Relaxed structures: I4/mmm Ba4Sb2O(001) on R-3m NaN3(01-12)

2 cells of Ba4Sb2O(001) on 3 of NaN3(01-12), with [010] along [01-1-1]; the film is strained by +4.4% and +1.5% in the plane and −1.6% along its normal. The learned potential PET-MAD placed the film on the substrate, for up to three pairs of terminations. DFT then relaxed up to 6 Å on each side of the interface, with the rest of the substrate held and the rest of the film rigid, and the same atoms of each slab alone.

The interface (24 Ba, 63 N, 21 Na, 6 O and 12 Sb atoms), relaxed in r2SCAN+rVV10:
126
Lattice="0 5.4821 0 -10.6544 0 0 0 0 57.6" pbc="T T F"
N -8.893 2.361 6.593
N -5.342 2.361 6.593
N -1.79 2.361 6.593
N -8.888 1.232 6.886
N -5.337 1.232 6.886
N -1.785 1.232 6.886
Na -7.113 3.949 6.928
Na -3.562 3.949 6.928
Na -0.01 3.949 6.928
N -8.884 0.092 7.181
N -5.333 0.092 7.181
N -1.782 0.092 7.181
N -7.114 3.57 9.369
N -3.562 3.57 9.369
N -0.011 3.57 9.369
Na -8.883 5.209 9.704
Na -5.331 5.209 9.704
Na -1.78 5.209 9.704
N -7.107 2.465 9.752
N -3.556 2.465 9.752
N -0.004 2.465 9.752
N -10.652 1.359 10.14
N -7.1 1.359 10.14
N -3.549 1.359 10.14
N -8.879 4.715 12.145
N -5.327 4.715 12.145
N -1.776 4.715 12.145
Na -7.103 0.881 12.586
Na -3.551 0.881 12.586
Na 0 0.881 12.586
N -8.879 3.622 12.586
N -5.327 3.622 12.586
N -1.776 3.622 12.586
N -8.879 2.528 13.027
N -5.327 2.528 13.027
N -1.776 2.528 13.027
N -7.103 0.383 14.997
N -3.551 0.383 14.997
N 0 0.383 14.997
Na -8.879 2.031 15.438
Na -5.327 2.031 15.438
Na -1.776 2.031 15.438
N -7.103 4.772 15.438
N -3.551 4.772 15.438
N 0 4.772 15.438
N -7.103 3.679 15.879
N -3.551 3.679 15.879
N 0 3.679 15.879
N -8.879 1.534 17.85
N -5.327 1.534 17.85
N -1.776 1.534 17.85
N -8.879 0.44 18.291
N -5.327 0.44 18.291
N -1.776 0.44 18.291
Na -7.103 3.181 18.291
Na -3.551 3.181 18.291
Na 0 3.181 18.291
N -8.879 4.829 18.731
N -5.327 4.829 18.731
N -1.776 4.829 18.731
N -10.627 2.687 20.736
N -7.131 2.687 20.736
N -3.551 2.718 20.7
N -3.551 1.615 21.097
Na -5.359 4.352 21.129
Na -1.743 4.352 21.129
N -7.1 1.614 21.214
N -0.002 1.614 21.214
Na -8.878 4.388 21.226
N -3.551 0.511 21.493
N -7.07 0.543 21.691
N -0.032 0.543 21.692
N -5.311 3.843 23.501
N -1.79 3.842 23.501
N -8.878 3.881 23.665
Na -3.551 5.473 23.845
N -8.878 2.757 23.995
N -5.225 2.772 23.971
N -1.875 2.772 23.971
Na -6.993 5.476 24.294
Na -0.108 5.476 24.294
N -8.877 1.637 24.364
N -5.146 1.713 24.472
N -1.954 1.712 24.471
Ba -3.55 2.058 26.976
Ba -8.877 2.174 27.154
Sb -6.239 4.807 27.512
Sb -0.86 4.807 27.512
O -3.549 2.074 29.756
O -8.876 2.091 29.861
Ba -3.549 4.817 29.887
Ba -6.192 2.08 29.964
Ba -0.906 2.08 29.964
Ba -8.876 4.841 29.982
Sb -6.213 4.824 32.443
Sb -0.885 4.824 32.443
Ba -8.877 2.083 33.029
Ba -3.55 2.083 33.029
Ba -6.213 4.824 35.926
Ba -0.886 4.824 35.926
Sb -8.876 2.082 36.512
Sb -3.549 2.082 36.512
Ba -6.213 2.083 38.962
Ba -0.885 2.083 38.962
Ba -8.877 4.822 38.964
O -6.214 4.824 38.963
Ba -3.55 4.822 38.964
O -0.886 4.824 38.963
Sb -8.876 2.083 41.415
Sb -3.549 2.083 41.415
Ba -6.214 4.824 42.001
Ba -0.886 4.824 42.001
Ba -8.876 2.083 44.898
Ba -3.549 2.083 44.898
Sb -6.213 4.823 45.484
Sb -0.885 4.823 45.484
Ba -6.215 2.085 48.041
Ba -0.888 2.085 48.041
Ba -8.881 4.827 48.066
Ba -3.554 4.827 48.066
O -8.876 2.086 48.355
O -3.549 2.086 48.355
Sb -6.215 4.825 50.408
Sb -0.888 4.825 50.408
Ba -8.877 2.084 50.951
Ba -3.55 2.084 50.951

The strained slab of I4/mmm Ba4Sb2O(001) alone (24 Ba, 6 O and 12 Sb atoms), relaxed in r2SCAN+rVV10:
42
Lattice="0 5.4821 0 -10.6544 0 0 0 0 38.4" pbc="T T F"
Ba -8.875 2.107 7.234
Ba -3.548 2.107 7.235
Sb -6.212 4.848 7.736
Sb -0.886 4.849 7.736
O -8.875 2.108 9.83
O -3.548 2.107 9.832
Ba -6.212 2.106 10.122
Ba -0.885 2.107 10.122
Ba -8.876 4.849 10.098
Ba -3.549 4.848 10.099
Sb -6.211 4.848 12.686
Sb -0.883 4.848 12.686
Ba -8.875 2.107 13.272
Ba -3.548 2.107 13.272
Ba -6.211 4.848 16.169
Ba -0.884 4.848 16.169
Sb -8.874 2.106 16.755
Sb -3.547 2.106 16.755
Ba -6.211 2.107 19.205
Ba -0.883 2.107 19.205
Ba -8.876 4.847 19.207
O -6.212 4.848 19.206
Ba -3.548 4.847 19.207
O -0.884 4.848 19.206
Sb -8.874 2.107 21.658
Sb -3.547 2.107 21.658
Ba -6.212 4.848 22.244
Ba -0.884 4.848 22.244
Ba -8.874 2.107 25.141
Ba -3.547 2.107 25.141
Sb -6.211 4.847 25.727
Sb -0.884 4.847 25.727
Ba -6.214 2.109 28.284
Ba -0.886 2.109 28.284
Ba -8.879 4.851 28.309
Ba -3.552 4.851 28.309
O -8.874 2.11 28.598
O -3.547 2.11 28.598
Sb -6.213 4.849 30.651
Sb -0.886 4.849 30.651
Ba -8.875 2.108 31.194
Ba -3.548 2.108 31.194
